Relaxed structures from a DFT study of the N vacancy at the threading screw (c-type) dislocation in AlN (P63mc)

They can include metastable forms and reference structures, such as a clean host or a free molecule. Learned potentials proposed many of the starting structures, and made any amorphous part.

The defect in the dipole's cell (Al336N335, net moment 1 μB), relaxed in r2SCAN:
671
Lattice="17.0646 -18.8737 2.4891 20.2065 18.8737 -2.4891 0 0 9.9566" pbc="T T T"
N 26.646 11.675 -1.411
N 17.375 11.678 -1.32
N 15.844 14.33 -1.293
N 20.46 11.691 -1.196
N 23.555 11.688 -1.228
N 18.915 14.404 -1.079
Al 14.227 9.901 -1.025
N 22.013 14.399 -1.034
Al 26.672 9.872 -0.868
Al 15.799 7.229 -0.827
Al 17.351 9.887 -0.761
Al 15.795 12.543 -0.81
N 20.469 17.105 -0.769
Al 25.119 7.179 -0.748
Al 23.564 9.881 -0.686
Al 25.122 12.572 -0.667
Al 17.345 4.507 -0.563
Al 18.9 7.191 -0.649
Al 22.009 7.185 -0.624
Al 20.455 9.885 -0.649
Al 18.902 12.583 -0.609
Al 22.012 12.579 -0.563
Al 20.453 4.495 -0.475
Al 23.572 4.484 -0.532
Al 17.346 15.268 -0.481
Al 20.46 15.274 -0.367
N 34.406 1.819 -0.209
N 4.918 4.511 -0.104
Al 1.815 0.885 0.107
Al 4.906 0.884 0.099
N 31.253 1.84 0.078
N 7.983 4.623 0.095
Al 14.113 -0.922 0.194
Al 26.637 -0.908 0.193
Al 35.984 0.884 0.172
N 9.337 2.082 0.176
N 32.839 4.509 0.242
Al 7.946 0.93 0.254
Al 32.824 0.918 0.326
N 9.599 7.22 0.395
Al 15.764 -3.581 0.488
Al 25.075 -3.585 0.487
Al 6.459 3.601 0.483
N 11.157 9.91 0.533
N 11.066 -4.506 0.603
Al 29.81 -1.4 0.643
N 11.159 4.515 0.584
N 29.799 -4.478 0.652
Al 11.066 1.504 0.673
N 29.723 4.484 0.703
Al 12.664 -3.53 0.823
Al 7.982 6.359 0.803
N 12.709 7.218 0.755
Al 26.615 -6.303 0.866
Al 28.116 -3.664 0.863
Al 31.325 3.513 0.942
Al 9.451 3.78 0.881
N 28.19 7.179 0.886
N 14.257 9.915 0.877
N 12.873 1.969 1.034
N 26.635 9.869 1.031
N 7.981 -4.491 1.062
N 26.626 4.472 1.12
N 14.28 4.562 1.092
N 15.816 7.22 1.074
N 25.086 7.177 1.15
N 17.361 9.908 1.138
N 15.805 12.616 1.086
Al 11.131 -6.291 1.183
N 31.575 -1.952 1.153
N 9.567 -1.738 1.229
N 28.2 1.723 1.234
Al 11.118 6.316 1.161
N 23.545 9.89 1.214
N 25.094 12.591 1.236
Al 9.573 -8.999 1.326
Al 29.736 -6.27 1.259
N 17.343 4.478 1.337
Al 29.781 6.266 1.293
N 18.9 7.186 1.251
N 21.996 7.18 1.278
Al 12.671 9.012 1.312
N 20.452 9.894 1.252
N 18.907 12.609 1.29
N 22.001 12.599 1.337
N 4.906 -4.481 1.357
N 20.441 4.473 1.426
N 23.544 4.467 1.371
N 17.351 15.312 1.41
Al 9.567 -3.62 1.516
N 6.435 -1.777 1.536
N 25.075 1.759 1.544
Al 28.223 8.969 1.472
Al 14.217 11.705 1.475
N 20.452 15.302 1.531
Al 8.018 -6.306 1.558
N 15.766 1.752 1.572
Al 28.212 3.591 1.569
Al 12.703 3.69 1.554
Al 26.665 6.282 1.638
Al 14.234 6.353 1.571
Al 15.784 9.016 1.621
Al 31.334 -3.662 1.659
N 3.361 -1.772 1.684
N 34.434 -1.75 1.684
N 18.876 1.769 1.658
N 21.984 1.766 1.658
Al 25.107 8.973 1.721
Al 26.655 11.643 1.672
Al 17.332 6.301 1.809
Al 18.892 8.992 1.802
Al 22.002 8.984 1.836
Al 17.337 11.697 1.758
Al 23.557 11.677 1.85
Al 15.757 14.404 1.765
Al 6.473 -3.613 1.924
Al 15.769 3.61 1.908
Al 25.11 3.594 1.946
Al 20.444 6.291 1.907
Al 23.555 6.285 1.855
Al 20.448 11.685 1.88
N 17.297 -0.93 1.98
N 20.42 -0.925 1.961
N 23.53 -0.936 1.98
N 1.806 0.924 2.009
N 4.908 0.93 2.006
Al 18.885 14.384 1.999
Al 22.005 14.375 2.043
Al 3.364 -3.604 2.089
N 14.09 -0.975 2.113
N 26.603 -0.979 2.062
N 7.951 0.943 2.119
N 35.962 0.929 2.067
Al 18.881 3.601 2.065
Al 21.994 3.596 2.075
N 18.866 -3.612 2.246
Al 7.885 -0.884 2.23
Al 10.668 -0.709 2.209
Al 29.349 0.747 2.218
Al 14.133 0.948 2.181
Al 26.55 0.866 2.217
N 32.773 0.951 2.247
N 18.873 -14.374 2.343
N 21.981 -3.615 2.252
Al 32.799 -0.952 2.323
Al 4.901 -0.911 2.348
Al 17.312 0.911 2.326
Al 23.527 0.904 2.329
Al 20.445 17.069 2.302
N 15.752 -14.372 2.446
N 20.425 -6.296 2.427
N 15.748 -3.619 2.383
N 25.09 -3.629 2.385
N 29.584 -0.978 2.382
Al 1.812 -0.909 2.397
Al 35.976 -0.908 2.415
Al 20.427 0.908 2.351
N 10.979 1.007 2.438
N 6.477 3.625 2.389
N 17.316 -11.688 2.523
N 20.427 -11.677 2.486
N 18.871 -8.99 2.518
N 21.979 -8.976 2.545
N 17.314 -6.301 2.487
N 23.54 -6.301 2.516
N 23.524 -11.639 2.601
N 15.763 -9.005 2.636
Al 18.864 -1.782 2.65
N 14.2 -11.68 2.706
N 25.1 -8.984 2.722
N 14.205 -6.342 2.691
N 12.634 -3.683 2.729
N 28.182 -3.667 2.731
Al 15.736 -1.768 2.72
Al 21.973 -1.785 2.654
Al 25.067 -1.791 2.745
Al 3.359 1.784 2.687
N 9.555 3.705 2.741
N 8.027 6.335 2.704
N 26.649 -6.31 2.762
Al 6.439 1.789 2.78
Al 34.397 1.763 2.826
Al 17.324 -15.293 2.894
Al 20.427 -15.292 2.864
N 12.641 -8.998 2.893
Al 20.423 -4.478 2.897
N 31.284 3.64 2.854
Al 18.878 -12.595 3.04
N 11.078 -11.687 3.011
Al 17.323 -4.48 2.959
Al 23.525 -4.482 2.973
Al 28.145 -1.829 3.049
Al 9.494 1.859 3.047
Al 4.91 4.489 2.971
Al 14.221 -15.293 3.073
Al 15.776 -12.596 3.149
Al 21.973 -12.582 3.08
Al 17.332 -9.899 3.148
Al 20.426 -9.885 3.105
Al 18.877 -7.185 3.064
Al 21.973 -7.174 3.085
N 11.082 -6.308 3.084
N 11.16 6.29 3.062
Al 23.516 -9.861 3.215
N 9.533 -8.998 3.225
Al 15.787 -7.208 3.193
N 29.78 -6.252 3.161
Al 14.239 -4.541 3.174
Al 26.611 -4.498 3.232
Al 7.979 4.532 3.226
N 29.735 6.281 3.195
N 12.71 8.987 3.212
Al 14.228 -9.896 3.334
Al 25.073 -7.184 3.257
Al 12.722 -1.96 3.315
Al 32.887 4.513 3.285
Al 12.672 -12.592 3.399
N 9.424 -3.727 3.386
N 28.192 8.976 3.373
N 14.262 11.692 3.372
Al 26.635 -9.862 3.464
Al 12.677 -7.208 3.481
N 7.957 -6.335 3.458
Al 31.358 1.915 3.455
N 12.669 3.533 3.452
N 28.082 3.675 3.453
N 14.249 6.283 3.465
N 26.613 6.308 3.54
Al 9.567 7.206 3.466
N 15.806 8.989 3.519
Al 11.122 -9.905 3.633
Al 28.186 -7.166 3.568
N 31.302 -3.489 3.559
N 25.083 8.984 3.622
Al 11.125 9.906 3.612
N 26.637 11.662 3.573
Al 11.1 -4.519 3.669
Al 29.702 -4.465 3.747
Al 11.075 4.508 3.682
N 17.346 6.275 3.708
N 18.903 8.982 3.701
N 21.997 8.982 3.738
N 17.362 11.694 3.654
N 15.82 14.412 3.652
Al 9.567 -7.217 3.843
N 6.43 -3.579 3.834
N 10.961 -1.369 3.802
N 15.784 3.568 3.799
Al 29.744 4.487 3.768
N 20.442 6.275 3.807
N 23.534 6.272 3.757
Al 12.663 7.204 3.844
N 20.456 11.694 3.782
N 23.551 11.693 3.751
N 29.612 1.276 3.889
N 25.069 3.566 3.855
N 18.909 14.404 3.903
N 22.013 14.402 3.945
N 3.342 -3.575 3.989
N 18.882 3.575 3.964
N 21.978 3.571 3.975
Al 28.218 7.187 3.957
Al 14.224 9.899 3.955
N 7.904 -0.867 4.077
N 26.543 0.848 4.077
N 14.123 0.869 4.096
Al 14.197 4.496 4.145
Al 26.664 9.866 4.114
Al 15.785 12.59 4.139
Al 7.969 -4.599 4.179
Al 9.287 -2.057 4.208
N 4.883 -0.877 4.247
N 32.759 -0.877 4.243
N 17.303 0.878 4.219
N 20.418 0.879 4.249
N 23.507 0.871 4.227
Al 26.618 4.56 4.228
Al 15.775 7.2 4.15
Al 25.095 7.203 4.233
Al 17.338 9.891 4.211
N 20.475 17.105 4.202
N 1.795 -0.879 4.296
N 35.95 -0.875 4.306
Al 12.458 1.771 4.252
Al 27.962 1.999 4.277
Al 18.884 7.191 4.326
Al 20.447 9.887 4.328
Al 23.555 9.889 4.293
Al 25.12 12.576 4.311
Al 4.904 -4.507 4.435
Al 17.312 4.498 4.412
Al 23.539 4.495 4.448
Al 21.995 7.19 4.355
Al 18.897 12.583 4.368
Al 22.009 12.582 4.415
N 18.884 -1.812 4.548
Al 31.108 -1.755 4.46
Al 20.431 4.497 4.502
Al 17.348 15.277 4.491
N 15.8 -1.825 4.615
N 21.99 -1.814 4.553
N 25.114 -1.819 4.64
N 3.382 1.81 4.588
Al 15.704 1.806 4.592
Al 20.463 15.275 4.606
Al 6.435 -1.81 4.674
Al 34.358 -1.801 4.702
N 6.52 1.812 4.681
Al 18.858 1.808 4.727
Al 21.971 1.805 4.74
Al 25.061 1.798 4.664
N 34.434 1.82 4.725
N 17.317 -15.262 4.795
N 20.43 -15.261 4.765
N 20.435 -4.5 4.797
Al 3.35 -1.809 4.768
N 18.878 -12.578 4.94
N 17.326 -4.51 4.858
N 23.556 -4.502 4.875
N 28.285 -1.864 4.896
N 9.699 1.863 4.904
N 4.94 4.501 4.874
N 14.197 -15.264 4.969
N 15.761 -12.58 5.049
N 21.989 -12.566 4.982
N 17.327 -9.899 5.048
N 20.435 -9.882 5.006
N 18.88 -7.196 4.965
N 21.992 -7.186 4.986
Al 20.435 -0.885 5.038
N 23.544 -9.868 5.114
N 15.784 -7.233 5.092
N 14.263 -4.62 5.07
N 26.683 -4.515 5.127
N 12.911 -2.079 5.148
Al 17.342 -0.882 5.052
Al 23.543 -0.888 5.057
Al 26.712 -0.924 5.139
Al 1.823 0.885 5.086
Al 4.938 0.882 5.088
Al 35.994 0.886 5.138
N 8.059 4.522 5.117
Al 17.319 -17.091 5.204
N 14.207 -9.888 5.233
N 25.111 -7.194 5.156
Al 14.303 -0.927 5.221
Al 8.131 0.926 5.184
N 32.886 4.579 5.184
N 12.648 -12.558 5.293
Al 18.884 -3.579 5.325
Al 21.986 -3.58 5.33
N 31.492 2.005 5.305
Al 18.877 -14.394 5.421
N 26.671 -9.875 5.364
N 12.647 -7.214 5.383
Al 15.788 -3.597 5.449
Al 32.944 0.921 5.356
N 9.611 7.206 5.364
Al 15.772 -14.399 5.524
N 11.089 -9.9 5.533
N 28.239 -7.184 5.468
Al 20.431 -6.277 5.506
Al 25.095 -3.579 5.468
Al 6.481 3.584 5.478
N 11.158 9.898 5.512
Al 17.332 -11.699 5.6
Al 20.427 -11.686 5.564
Al 18.881 -8.987 5.595
Al 21.976 -8.973 5.626
Al 17.336 -6.289 5.561
Al 23.534 -6.277 5.596
N 11.087 -4.51 5.568
N 29.819 -4.479 5.647
N 11.179 4.51 5.575
Al 23.515 -11.663 5.688
Al 15.793 -9.009 5.716
N 9.537 -7.21 5.744
Al 11.184 -1.498 5.652
N 29.722 4.495 5.667
N 12.705 7.202 5.741
Al 14.231 -11.686 5.78
Al 25.081 -8.977 5.801
Al 14.265 -6.354 5.784
Al 26.637 -6.281 5.837
Al 28.199 -3.532 5.804
Al 29.801 1.299 5.823
Al 9.581 3.536 5.802
Al 8.02 6.303 5.774
Al 12.797 -3.775 5.858
N 28.186 7.196 5.858
N 14.259 9.896 5.854
Al 12.676 -9.004 5.971
N 9.376 -1.964 6.02
Al 31.41 3.722 5.973
N 14.267 4.493 6.028
N 15.809 7.197 6.047
N 26.645 9.892 6.013
N 15.84 12.558 6.04
Al 11.121 -11.695 6.094
Al 11.129 -6.309 6.148
N 7.968 -4.557 6.083
N 28.032 1.895 6.104
N 26.617 4.523 6.134
N 25.083 7.197 6.134
N 17.367 9.883 6.111
Al 29.737 -6.259 6.248
N 12.681 1.743 6.194
Al 11.115 6.294 6.152
N 18.902 7.181 6.228
N 20.456 9.891 6.23
N 23.547 9.897 6.193
N 25.107 12.602 6.211
Al 9.573 -9.003 6.302
N 4.904 -4.474 6.335
N 17.342 4.481 6.315
N 23.54 4.471 6.349
Al 29.775 6.288 6.263
N 21.996 7.182 6.257
Al 12.673 8.998 6.29
N 18.918 12.597 6.27
N 22.01 12.599 6.315
N 31.289 -1.669 6.405
N 20.443 4.473 6.404
Al 14.231 11.684 6.442
N 17.381 15.302 6.404
Al 9.545 -3.684 6.541
N 15.812 1.779 6.496
Al 12.68 3.624 6.483
Al 14.229 6.307 6.525
Al 28.228 8.984 6.452
N 20.477 15.3 6.506
Al 8.012 -6.348 6.56
Al 31.307 -3.574 6.602
N 34.451 -1.762 6.601
N 6.484 -1.748 6.57
N 18.889 1.773 6.629
N 21.99 1.768 6.641
N 25.091 1.75 6.561
Al 28.198 3.644 6.602
Al 26.661 6.317 6.635
Al 15.784 8.996 6.594
N 3.374 -1.768 6.668
Al 25.113 8.991 6.703
Al 17.358 11.661 6.735
Al 26.679 11.678 6.65
Al 17.334 6.299 6.787
Al 23.557 6.289 6.835
Al 18.899 8.982 6.779
Al 22.007 8.986 6.815
Al 23.57 11.684 6.828
Al 15.839 14.285 6.762
Al 6.479 -3.607 6.904
N 20.432 -0.925 6.94
Al 15.775 3.614 6.885
Al 25.11 3.597 6.926
Al 20.447 6.29 6.886
Al 20.46 11.68 6.86
N 26.622 -0.966 7.033
N 17.338 -0.929 6.958
N 23.525 -0.933 6.955
N 1.827 0.925 6.986
N 4.949 0.932 6.983
N 35.991 0.933 7.042
Al 18.886 3.603 7.04
Al 18.918 14.37 6.978
Al 22.026 14.374 7.021
N 17.329 -17.062 7.103
Al 3.368 -3.601 7.071
N 14.298 -0.938 7.085
N 8.156 0.979 7.104
Al 21.997 3.597 7.056
N 18.878 -3.613 7.226
N 21.986 -3.616 7.231
Al 8.117 -0.945 7.174
Al 11.57 0.725 7.176
Al 14.359 0.89 7.193
Al 26.691 0.923 7.176
N 32.937 0.955 7.219
N 18.882 -14.376 7.322
Al 4.938 -0.909 7.329
Al 32.984 -0.872 7.311
Al 17.348 0.913 7.3
Al 20.439 0.909 7.329
Al 23.547 0.906 7.31
Al 20.507 17.064 7.287
N 15.764 -14.371 7.424
N 20.431 -6.3 7.406
N 15.769 -3.622 7.356
N 25.097 -3.624 7.368
N 11.275 -0.992 7.409
Al 1.826 -0.909 7.373
Al 36 -0.907 7.382
N 6.497 3.622 7.373
N 17.323 -11.687 7.501
N 20.437 -11.683 7.465
N 18.877 -8.993 7.496
N 21.987 -8.986 7.525
N 17.322 -6.305 7.463
N 23.545 -6.304 7.496
N 23.547 -11.672 7.585
N 15.771 -8.998 7.616
Al 18.884 -1.783 7.633
Al 21.977 -1.785 7.633
N 14.216 -11.659 7.68
N 25.104 -8.995 7.699
N 14.221 -6.329 7.685
N 26.653 -6.331 7.732
N 12.692 -3.698 7.717
N 28.2 -3.692 7.707
Al 15.807 -1.785 7.742
Al 25.055 -1.776 7.698
Al 30.184 -0.846 7.703
N 29.859 0.935 7.702
Al 3.384 1.784 7.661
Al 6.51 1.772 7.715
N 9.611 3.688 7.708
N 8.04 6.345 7.666
Al 20.439 -15.294 7.842
Al 34.463 1.788 7.848
N 31.329 3.672 7.835
Al 17.333 -15.294 7.873
N 12.644 -8.989 7.871
Al 17.335 -4.487 7.934
Al 20.43 -4.482 7.876
Al 14.23 -15.283 8.04
Al 18.884 -12.597 8.019
N 11.086 -11.675 7.997
Al 18.883 -7.188 8.043
N 11.088 -6.282 8.05
Al 23.528 -4.483 7.95
Al 12.753 -1.851 8.017
Al 27.983 -1.908 8.032
Al 4.922 4.483 7.953
Al 15.782 -12.592 8.125
Al 21.983 -12.592 8.062
Al 17.336 -9.898 8.127
Al 20.431 -9.89 8.084
Al 21.978 -7.181 8.063
N 29.782 -6.277 8.149
N 11.163 6.311 8.053
Al 23.526 -9.882 8.192
N 9.538 -8.979 8.203
Al 15.797 -7.204 8.18
Al 25.073 -7.196 8.231
Al 14.267 -4.525 8.201
Al 26.61 -4.528 8.183
Al 31.394 1.833 8.176
Al 8.006 4.545 8.155
N 29.74 6.272 8.164
N 12.711 8.998 8.19
Al 14.236 -9.882 8.314
Al 9.522 1.965 8.298
Al 32.911 4.508 8.305
N 14.264 11.689 8.343
Al 12.7 -12.551 8.383
Al 26.636 -9.878 8.44
N 9.578 -3.524 8.439
N 12.822 3.731 8.354
N 14.288 6.337 8.426
Al 9.568 7.211 8.449
N 28.196 8.97 8.352
Al 12.681 -7.197 8.454
Al 28.186 -7.18 8.549
N 7.998 -6.277 8.455
N 31.435 -3.675 8.475
N 28.224 3.521 8.498
N 26.649 6.262 8.531
N 15.818 9.004 8.495
Al 11.124 -9.891 8.613
Al 11.146 4.522 8.641
N 25.097 8.973 8.601
Al 11.122 9.905 8.59
Al 11.172 -4.501 8.666
Al 29.755 -4.489 8.713
N 17.36 6.283 8.69
N 23.549 6.264 8.734
N 18.913 8.978 8.681
N 22.004 8.978 8.716
Al 9.584 -7.197 8.834
N 6.464 -3.564 8.794
N 11.283 1.377 8.776
N 15.816 3.581 8.796
N 25.104 3.554 8.819
Al 29.814 4.486 8.765
N 20.455 6.272 8.786
Al 12.679 7.218 8.81
N 18.905 3.574 8.94
Al 28.232 7.177 8.944
N 3.366 -3.574 8.969
N 14.34 0.872 9.041
N 22.002 3.569 8.955
Al 8.052 -4.491 9.136
N 8.127 -0.864 9.089
N 26.744 0.85 9.08
Al 14.279 4.601 9.144
Al 9.792 -1.767 9.247
N 4.948 -0.875 9.222
N 33.09 -0.83 9.168
N 17.363 0.878 9.2
N 20.453 0.878 9.228
N 23.57 0.87 9.205
Al 28.432 1.728 9.209
Al 12.958 2.061 9.178
Al 26.693 4.471 9.19
Al 31.749 -2.034 9.328
N 1.841 -0.878 9.271
N 36.047 -0.872 9.282
Al 4.938 -4.497 9.41
N 18.863 -1.809 9.534
N 21.985 -1.812 9.533
Al 6.547 -1.803 9.588
N 15.724 -1.809 9.644
N 25.101 -1.82 9.597
N 3.361 1.814 9.56
N 6.446 1.829 9.611
Al 15.813 1.812 9.633
Al 25.17 1.79 9.596
N 20.442 -15.26 9.742
Al 3.399 -1.808 9.738
Al 34.522 -1.807 9.747
Al 18.9 1.808 9.713
Al 22.015 1.801 9.713
N 17.328 -15.26 9.773
N 17.303 -4.5 9.837
N 20.424 -4.498 9.776
N 14.216 -15.253 9.942
N 18.88 -12.575 9.919
N 18.871 -7.191 9.944
N 23.543 -4.504 9.851
N 12.542 -1.858 9.875
N 28.151 -1.945 9.918
N 15.766 -12.572 10.025
N 21.993 -12.571 9.962
N 17.321 -9.888 10.027
N 20.432 -9.882 9.985
N 21.985 -7.186 9.963
Al 17.308 -0.88 10.042
Al 20.427 -0.885 10.018
Al 23.538 -0.886 10.037
N 23.541 -9.871 10.09
N 15.76 -7.202 10.077
N 25.098 -7.204 10.132
N 26.639 -4.553 10.082
N 14.185 -4.519 10.092
Al 17.341 -17.089 10.183
N 14.205 -9.881 10.213
N 12.661 -12.561 10.282
N 26.668 -9.874 10.342
Al 18.87 -3.578 10.304
Al 21.976 -3.579 10.31
Al 18.886 -14.393 10.399
N 12.633 -7.203 10.353
Al 15.784 -14.388 10.5
Al 20.429 -11.686 10.542
N 11.09 -9.896 10.511
N 28.227 -7.185 10.451
Al 17.326 -6.28 10.544
Al 20.424 -6.275 10.484
Al 17.333 -11.692 10.579
Al 18.878 -8.983 10.574
Al 21.973 -8.973 10.602
Al 23.526 -6.279 10.573
Al 23.52 -11.664 10.658
Al 15.783 -8.99 10.695
N 9.541 -7.201 10.731
Al 14.237 -11.68 10.765
Al 25.075 -8.982 10.779
Al 14.225 -6.298 10.756
Al 12.674 -8.993 10.949
Al 11.125 -11.693 11.068
N 17.319 -17.06 12.084
